Relaxed structures: amorphous Al53Ta36La11 oxide

A learned potential made each cell by melting and quenching, and DFT then relaxed it at 0 K.

A cell of the glass, with its volume free (Al19La4O67Ta13), relaxed in r2SCAN+rVV10:
103
Lattice="10.9715 0 0 0 10.9715 0 0 0 10.9715" pbc="T T T"
La 4.201 4.938 0.024
Al 7.373 5.225 0.083
O 8.536 9.063 0.112
Al 0.694 3 0.281
O 2.716 6.849 0.327
Al 9.105 7.395 0.316
O 0.83 10.263 0.386
Al 3.216 2.043 0.546
Al 10.168 9.796 0.802
O 6.206 4.438 1.091
O 7.776 6.611 1.121
Al 2.453 10.051 1.146
O 2.235 3.45 1.178
O 10.46 8.036 1.231
O 10.254 2.492 1.34
O 4.945 7.03 1.304
O 7.675 1.884 1.465
Ta 7.433 10.586 1.481
O 3.127 0.624 1.632
O 4.737 2.483 1.618
O 9.207 10.631 2.018
Al 3.28 7.162 2.068
Al 6.429 7.207 2.157
Al 6.484 3.149 2.283
O 6.83 8.924 2.337
O 2.794 8.868 2.362
O 5.963 0.186 2.535
O 1.663 6.544 2.667
Al 0.132 7.327 2.719
Al 9.286 2.593 2.875
O 8.049 3.907 3.034
O 10.044 5.91 3.025
Ta 4.287 1.349 3.153
O 3.915 5.727 3.244
La 1.693 4.373 3.344
O 6.764 6.292 3.671
Al 5.747 9.701 3.798
O 8.666 1.288 3.933
O 2.742 2.161 3.947
O 5.709 2.509 3.874
O 0.216 8.56 3.926
O 10.594 3.108 4.025
O 4.97 8.125 4.091
O 4.204 10.681 4.092
Ta 8.551 5.673 4.155
Ta 4.865 6.28 4.832
La 2.568 8.966 4.87
O 7.085 10.123 4.879
O 8.989 7.271 5.086
O 5.365 4.58 5.391
Al 10.224 8.51 5.38
Ta 8.279 0.427 5.497
O 0.963 4.728 5.531
Al 2.471 1.536 5.613
O 8.879 4.502 5.593
O 1.608 10.964 5.591
Al 5.624 2.889 5.723
O 3.243 6.724 5.73
Ta 10.525 3.465 5.921
O 9.873 10.227 5.854
O 6.979 1.758 6.138
O 4.062 2.067 6.141
O 9.725 1.712 6.444
O 1.082 2.248 6.436
O 4.48 9.827 6.41
Al 0.186 0.544 6.587
O 0.498 8.087 6.565
O 5.85 6.84 6.672
La 1.781 5.882 7.339
O 7.926 0.036 7.739
O 5.705 3.107 7.692
O 10.52 4.53 7.738
Al 6.807 1.592 7.928
O 2.896 0.867 8.098
O 2.891 3.978 8.099
Al 0.624 8.926 8.117
O 2.469 9.114 8.068
Ta 4.095 10.288 8.065
Ta 3.957 2.491 8.223
O 0.472 10.814 8.23
O 5.409 0.668 8.506
Ta 5.8 7.1 8.458
O 7.257 8.331 8.728
O 9.876 8.951 8.726
O 3.899 6.461 8.905
O 4.813 8.694 9.049
Ta 8.335 9.809 9.144
O 7.831 2.285 9.162
O 1.131 7.526 9.225
Ta 10.065 4.608 9.558
O 6.377 5.729 9.673
O 10.401 2.603 9.813
Ta 2.916 7.954 9.785
Al 0.572 0.468 9.885
O 9.272 6.295 9.955
O 4.126 2.648 10.125
O 9.78 0.229 10.328
O 0.618 4.713 10.549
O 7.347 0.154 10.608
O 1.66 1.652 10.56
O 3.216 9.64 10.609
Ta 8.712 1.93 10.722
O 8.603 4.004 10.795

A cell of the glass, with its volume free (Al19La4O67Ta13), relaxed in r2SCAN+rVV10:
103
Lattice="11.0167 0 0 0 11.0167 0 0 0 11.0167" pbc="T T T"
Al 6.804 1.738 0.222
Ta 5.095 6.32 0.321
O 9.121 8.986 0.297
O 5.443 0.586 0.59
La 2.282 4.103 0.633
O 4.287 7.934 0.587
Al 4.82 9.643 0.591
O 6.239 3.252 1.015
Al 9.705 3.395 1.003
O 3.234 10.546 1.004
O 6.847 6.353 1.057
Al 1.554 10.003 1.162
O 8.459 2.116 1.371
O 0.312 2.915 1.485
O 1.46 5.973 1.452
O 9.048 4.908 1.616
O 4.316 5.057 1.629
O 3.78 2.496 1.835
O 0.465 0.057 2.007
Ta 4.355 0.755 2.192
O 1.325 8.601 2.205
O 5.259 9.718 2.349
Al 0.426 1.647 2.661
Ta 5.44 3.692 2.652
Ta 7.978 5.94 2.846
O 8.638 7.63 2.825
O 5.977 1.374 2.982
Ta 1.897 6.929 2.965
O 8.275 10.659 2.98
Ta 8.03 1.409 3.179
O 6.092 5.432 3.305
O 3.653 7.59 3.434
La 10.223 9.263 3.411
O 1.894 1.84 3.643
O 9.963 1.882 3.642
O 7.132 3.278 3.754
O 2.405 5.142 3.902
O 3.639 10.916 3.86
O 0.542 7.11 4.249
Ta 4.705 9.167 4.168
O 4.29 3.461 4.273
O 8.647 5.503 4.504
O 6.05 7.857 4.674
Al 2.245 0.484 4.769
O 0.433 3.534 4.842
O 0.967 10.353 4.826
Ta 2.335 3.485 4.865
O 8.115 1.417 5.174
La 4.603 5.934 5.191
O 5.909 10.314 5.268
Ta 10.057 2.45 5.641
Al 6.958 3.284 5.555
O 3.67 8.847 5.727
Al 0.336 7.166 6.021
O 10.403 8.697 5.992
Al 6.854 8.764 5.968
O 2.576 1.642 6.102
O 6.504 4.929 6.052
Al 6.992 0.405 6.165
O 8.135 9.999 6.242
O 10.581 0.839 6.318
O 8.601 3.538 6.25
O 6.088 2.056 6.498
O 2.724 4.397 6.482
Ta 8.456 5.617 6.538
O 8.053 7.512 6.541
Al 0.3 10.226 6.523
O 10.286 5.953 6.623
O 1.71 7.417 7.014
O 10.939 3.353 7.211
Al 2.771 8.744 7.245
Al 9.064 8.905 7.267
O 1.934 10.318 7.305
O 5.983 8.695 7.502
O 4.276 6.196 7.591
Al 2.59 0.882 7.766
O 6.759 0.224 8.009
O 10.469 9.767 8.131
Al 5.464 1.937 8.174
O 4.283 0.537 8.294
O 8.182 5.215 8.333
O 4.228 3.194 8.428
Ta 3.224 4.716 8.365
Al 5.12 7.468 8.435
Al 5.299 10.046 8.515
O 3.88 8.782 8.644
O 9.545 1.627 8.72
O 1.461 1.58 8.932
Ta 0.008 2.795 8.925
Al 7.948 1.121 9.011
O 8.418 8.781 8.977
O 1.592 4.219 9.239
O 6.676 2.288 9.485
O 6.045 6.687 9.684
O 10.617 7.118 9.73
Ta 10.432 8.909 9.887
O 3.779 5.392 10.127
O 5.934 9.524 10.186
O 10.033 3.785 10.33
La 8.578 6.064 10.288
Al 7.717 9.61 10.393
O 7.891 0.331 10.562
O 0.966 9.621 10.606

A cell of the glass, with its volume free (Al19La4O67Ta13), relaxed in r2SCAN+rVV10:
103
Lattice="10.9082 0 0 0 10.9082 0 0 0 10.9082" pbc="T T T"
O 1.797 0.43 0.085
O 9.306 5.377 0.196
O 10.25 9.773 0.268
O 1.474 5.126 0.385
Al 2.049 6.809 0.391
O 3.768 7.482 0.444
Al 9.17 3.779 0.933
Ta 3.319 0.902 0.992
O 10.781 3.17 1.189
O 5.088 4.84 1.174
Ta 5.388 6.665 1.166
O 7.225 6.932 1.203
Al 1.641 3.614 1.302
O 4.615 2.383 1.402
Al 0.28 8.494 1.396
La 10.715 0.813 1.474
O 8.308 0.018 1.585
O 1.505 7.269 2.035
O 9.633 7.901 1.959
O 1.948 2.021 2.132
Ta 8.757 6.32 2.286
O 8.291 4.205 2.392
O 0.875 9.804 2.472
O 3.45 10.728 2.548
Al 4.603 3.698 2.648
O 2.798 4.244 2.757
O 5.034 7.058 2.97
Al 7.737 0.308 3.25
O 6.152 10.382 3.204
O 10.283 5.688 3.309
O 6.95 1.877 3.485
O 5.856 4.483 3.701
O 4.157 2.253 3.797
Al 7.339 3.53 3.783
O 7.677 6.547 3.818
La 1.777 6.195 4.023
Ta 2.012 9.95 3.98
O 9.241 0.157 4.124
Ta 2.178 2.664 4.101
O 0.505 3.518 4.226
Ta 5.045 0.513 4.283
O 1.692 0.945 4.502
O 2.43 8.241 4.588
Al 10.103 4.599 4.69
Ta 5.877 6.538 4.652
O 3.75 10.229 5.019
O 8.551 3.875 5.138
O 4.148 5.863 5.263
O 6.028 8.208 5.439
O 0.632 9.784 5.411
O 6.516 0.163 5.617
Al 9.905 10.513 5.633
O 2.735 3.44 5.793
O 10.655 5.62 5.949
O 4.444 1.389 6.113
O 6.332 2.907 6.101
O 6.756 5.63 6.362
O 8.703 9.43 6.48
Al 6.796 9.503 6.527
O 10.36 0.891 6.863
Al 3.556 5.699 6.888
O 2.069 6.612 6.855
Ta 7.636 3.794 6.976
Al 6.051 1.268 7.086
La 2.509 9.124 7.061
Ta 3.349 2.347 7.294
Al 0.421 6.326 7.342
O 2.425 0.669 7.537
O 4.638 6.783 7.768
O 7.049 8.149 7.754
Al 8.886 8.157 7.794
O 7.581 1.966 7.86
O 10.691 7.855 7.904
O 5.931 10.515 7.898
O 3.453 4.337 8.07
Ta 6.519 6.376 8.224
Ta 0.582 0.986 8.304
O 1.505 2.808 8.321
O 4.897 2.16 8.383
O 9.138 3.693 8.411
O 8.567 6.358 8.404
O 6.622 4.469 8.588
O 0.8 10.055 8.665
O 0.314 5.268 8.816
O 3.919 9.005 9.024
Al 8.693 2.063 9.276
Al 9.501 5.184 9.35
O 8.987 8.885 9.395
Ta 2.006 4.415 9.452
Al 4.105 7.336 9.5
Al 5.239 10.1 9.485
O 2.719 6.246 9.555
Al 10.776 8.885 9.585
O 10.328 1.488 9.694
O 7.884 0.507 9.848
O 5.714 6.635 9.979
La 5.766 2.867 10.419
O 4.637 0.486 10.545
O 0.833 7.899 10.646
O 6.379 9.287 10.623
O 2.658 3.113 10.698
O 8.124 2.876 10.778
Ta 8.127 9.946 10.848

A cell of the glass, with its volume free (Al19La4O67Ta13), relaxed in r2SCAN+rVV10:
103
Lattice="11.0361 0 0 0 11.0361 0 0 0 11.0361" pbc="T T T"
O 5.954 10.11 0.21
O 1.406 1.515 0.259
O 4.174 7.104 0.327
O 8.382 11.003 0.25
Al 7.233 3.527 0.362
O 5.846 4.63 0.579
O 6.444 1.955 0.667
O 10.601 3.241 1.064
Ta 9.716 9.608 1.077
Ta 2.164 8.055 1.178
O 1.707 6.15 1.265
O 6.293 7.642 1.294
O 10.67 0.248 1.461
Al 6.963 0.374 1.492
Al 5.346 6.022 1.553
La 10.222 5.504 1.65
O 0.509 8.698 1.694
La 4.482 2.499 1.842
O 8.096 3.954 1.924
O 3.48 9.081 2.04
Ta 0.716 1.925 2.133
O 9.198 7.728 2.156
O 7.759 9.748 2.223
O 2.002 3.367 2.315
O 5.416 0.347 2.494
O 4.019 5.317 2.504
Al 2.326 5.06 2.592
O 8.033 1.226 2.71
Ta 7.447 7.998 2.847
O 2.069 0.842 2.935
O 6.66 6.054 3.004
Al 4.584 9.991 3.082
Ta 7.504 4.422 3.607
O 10.617 2.048 3.673
O 0.974 5.406 3.696
O 5.995 3.233 3.809
O 5.737 8.818 3.81
O 9.327 5.262 3.926
O 9.437 10.396 4.222
Ta 8.904 1.293 4.261
Al 2.241 0.348 4.605
O 3.744 10.399 4.56
O 8.294 3.083 4.901
O 7.722 7.7 4.902
O 1.091 10.167 5.14
Ta 10.845 5.357 5.207
Al 6.22 8.453 5.444
O 7.384 0.858 5.482
O 6.747 5.065 5.595
Ta 6.387 2.495 5.723
O 2.493 1.55 5.781
O 3.493 6.213 5.845
Ta 10.421 10.26 5.792
O 0.764 6.858 5.964
O 5.036 1.204 6.221
O 4.544 3.525 6.223
Al 4.402 10.653 6.153
O 9.942 0.902 6.376
O 0.248 4.001 6.371
O 9.521 6.283 6.351
Al 7.752 6.379 6.365
Ta 4.963 5.354 6.577
O 5.979 7.189 6.699
O 5.622 9.527 6.694
O 9.711 8.942 6.9
Al 3.582 2.137 6.986
Al 2.292 6.92 6.986
O 3.091 10.261 7.201
Al 10.608 7.48 7.334
O 7.006 2.963 7.367
O 1.178 8.314 7.786
Al 1.022 4.048 7.975
O 1.853 5.593 8.045
O 3.587 7.699 8.038
O 7.696 6.074 8.117
Al 5.267 8.346 8.082
O 2.377 2.879 8.191
La 8.395 1.474 8.366
O 4.827 5.25 8.369
O 4.222 1.305 8.615
Ta 2.445 9.398 8.692
O 10.065 7.088 8.965
O 6.771 10.964 9.009
O 1.708 0.006 9.395
O 4.382 9.508 9.437
O 0.175 4.047 9.468
O 6.418 8.069 9.476
Ta 8.363 6.891 9.643
O 10.349 1.44 9.651
Al 5.129 0.139 9.788
Ta 2.787 1.848 9.916
La 3.169 5.51 9.957
O 8.405 3.156 10.135
Al 7.441 9.906 10.261
Al 10.153 3.043 10.388
O 2.071 8.402 10.421
Al 0.279 0.303 10.546
O 10.627 9.727 10.489
O 8.488 8.567 10.731
O 3.275 3.394 10.825
O 4.001 0.854 10.99
O 8.63 5.704 11.004
Al 5.322 8.437 10.974

A cell of the glass, with its volume free (Al19La4O67Ta13), relaxed in r2SCAN+rVV10:
103
Lattice="10.8839 0 0 0 10.8839 0 0 0 10.8839" pbc="T T T"
Al 4.915 5.414 0.023
Al 5.022 0.66 0.139
Ta 10.818 6.156 0.135
O 6.948 0.536 0.196
O 5.439 7.124 0.194
O 8.256 3.3 0.419
O 10.811 1.5 0.461
O 1.077 9.838 0.776
Al 10.032 3.043 0.944
Al 7.145 2.038 1.052
O 5.384 2.225 1.149
O 2.117 2.752 1.086
Ta 5.128 8.688 1.171
Al 3.842 3.126 1.354
O 1.37 6.464 1.381
O 9.367 5.978 1.46
Al 0.233 0.137 1.621
O 4.325 4.962 1.761
O 4.489 10.722 1.9
O 6.741 9.174 1.989
O 3.873 7.772 2.247
O 9.725 10.469 2.484
O 7.876 1.765 2.586
O 10.637 3.159 2.612
O 6.715 5.982 2.574
Ta 2.666 6.225 2.735
Al 1.545 2.635 2.822
Al 8.276 9.587 2.752
O 1.292 0.788 2.912
O 3.475 2.401 3.093
Ta 8.505 6.049 3.125
O 2.075 4.5 3.201
Al 5.393 5.146 3.24
O 8.729 7.96 3.313
Ta 4.224 0.669 3.607
O 8.449 4.117 3.776
O 10.393 5.694 3.782
O 6.039 0.852 4.041
O 5.822 3.628 3.956
O 1.917 7.239 4.134
Ta 7.361 2.522 4.228
O 4.143 5.851 4.23
O 4.347 9.86 4.501
O 7.985 10.028 4.491
Ta 10.419 3.869 4.596
La 10.749 0.284 4.715
O 1.047 2.633 4.717
Al 0.464 6.648 4.92
O 9.176 1.99 4.977
Al 6.213 10.079 4.965
O 8.184 6.322 5.148
O 10.464 8.112 5.348
O 6.325 8.308 5.299
La 3.235 3.792 5.434
Ta 8.271 8.147 5.405
O 3.876 1.414 5.528
O 0.813 5.063 5.658
La 3.892 7.828 5.674
O 7.007 2.333 6.186
O 9.525 3.969 6.28
O 0.86 10.135 6.503
O 6.032 10.674 6.582
O 5.223 5.412 6.809
Al 0.329 8.462 7
O 1.89 7.571 7.053
O 8.62 8.903 7.067
O 10.513 1.538 7.218
Ta 8.68 2.266 7.172
Ta 4.737 0.872 7.305
O 2.507 4.866 7.489
O 4.209 2.783 7.713
O 10.262 7.046 7.68
Al 0.328 0.118 7.941
O 3.465 10.568 7.85
La 0.025 4.795 7.999
O 4.378 7.741 7.987
O 7.337 6.986 8.085
O 8.239 0.862 8.314
Ta 5.62 6.326 8.293
O 8.607 3.557 8.562
O 10.564 9.409 8.573
Al 2.621 7.155 8.686
Ta 8.916 7.906 8.842
Ta 3.224 3.848 8.881
O 5.614 0.816 9.063
O 1.649 2.947 9.244
Al 7.212 0.003 9.41
O 1.306 0.225 9.386
O 3.851 5.84 9.429
O 1.249 6.195 9.559
O 2.273 8.661 9.589
O 7.815 9.251 9.596
Al 3.077 10.27 9.574
O 9.059 5.986 9.726
O 6.342 5.031 9.809
Al 8.054 4.512 9.929
Al 0.654 9.227 10.127
O 3.328 0.963 10.485
O 10.259 7.972 10.493
O 4.655 9.729 10.503
Al 1.634 1.678 10.554
O 4.135 3.776 10.569
O 10.67 4.27 10.739

A cell of the glass, with its volume free (Al19La4O67Ta13), relaxed in r2SCAN+rVV10:
103
Lattice="11.052 0 0 0 11.052 0 0 0 11.052" pbc="T T T"
O 9.104 3.486 0.101
Al 9.14 10.505 0.1
O 3.202 1.617 0.239
Ta 2.103 5.854 0.376
O 6.744 7.532 0.466
Al 5.931 10.766 0.518
Al 9.561 5.151 0.598
O 3.815 6.516 0.639
O 1.546 7.876 0.725
O 10.03 9.192 0.932
Al 0.745 9.424 0.877
O 4.825 9.47 0.963
O 0.414 2.1 1.075
O 8.941 0.744 1.23
O 5.89 1.308 1.265
O 8.894 6.517 1.467
Ta 9.764 2.379 1.8
O 4.664 3.873 1.794
Ta 4.162 2.13 2.051
Al 9.751 7.881 2.083
O 10.244 4.385 2.199
O 1.83 5.368 2.216
Al 7.195 7.114 2.186
O 0.994 10.062 2.533
O 7.862 2.743 2.617
O 3.965 0.152 2.738
O 6.671 10.413 2.664
Al 6.913 1.195 2.824
O 6.822 5.515 2.838
O 8.288 8.366 2.895
O 5.736 7.823 2.999
O 3.17 8.318 3.001
Ta 4.665 9.494 2.976
La 4.134 5.957 3.067
O 0.077 7.507 3.068
Al 1.498 8.534 3.338
O 10.35 1.583 3.413
O 3.19 2.517 3.616
Ta 0.436 5.107 3.566
Al 0.184 0.095 3.731
O 5.628 2.154 3.656
Ta 6.753 3.923 3.807
Ta 8.093 9.901 4.095
O 9.929 10.072 4.239
O 7.758 0.702 4.422
O 0.84 3.575 4.393
O 5.013 4.41 4.59
O 1.733 6.263 4.577
O 10.204 5.879 4.812
O 1.331 0.579 4.956
Al 4.31 2.79 5.045
O 4.66 9.696 4.981
O 1.337 8.81 5.083
O 7.905 3.868 5.194
Al 1.199 2.256 5.468
O 7.388 8.984 5.511
Ta 0.252 7.24 5.554
Al 5.754 8.819 6.018
O 2.793 2.59 6.224
O 5.204 7.154 6.169
O 5.486 2.446 6.307
La 2.655 10.322 6.442
La 8.497 1.962 6.459
O 9.958 8.312 6.466
O 10.951 2.275 6.652
O 0.873 6.491 7.11
O 3.744 4.956 7.351
Ta 4.159 6.722 7.625
O 5.659 9.552 7.628
O 8.472 10.491 7.616
Al 2.91 3.488 7.759
O 3.124 8.256 7.766
O 0.512 10.092 7.77
Al 5.765 2.744 7.978
Ta 9.917 9.185 8.14
O 6.665 1.198 8.215
Al 10.931 2.887 8.317
O 1.337 4.045 8.301
O 2.723 0.129 8.647
O 9.252 2.288 8.638
O 6.964 3.828 8.581
O 10.035 4.579 8.592
Ta 6.876 10.497 8.686
O 4.132 2.575 8.758
Ta 0.394 5.862 8.872
O 10.515 7.585 9.005
O 7.955 8.422 8.99
O 5.352 6.867 9.104
Al 0.926 0.009 9.264
Al 8.528 3.753 9.406
O 0.853 1.8 9.465
O 2.199 6.418 9.477
Al 3.814 1.066 9.665
O 10.165 10.509 9.734
Ta 7.129 6.973 9.857
O 5.139 10.976 9.937
O 8.286 5.571 10.141
La 3.381 8.685 10.353
O 7.436 10.366 10.643
O 1.58 10.273 10.707
O 2.219 4.054 10.924
O 0.04 5.682 10.852
Al 1.617 2.439 10.955
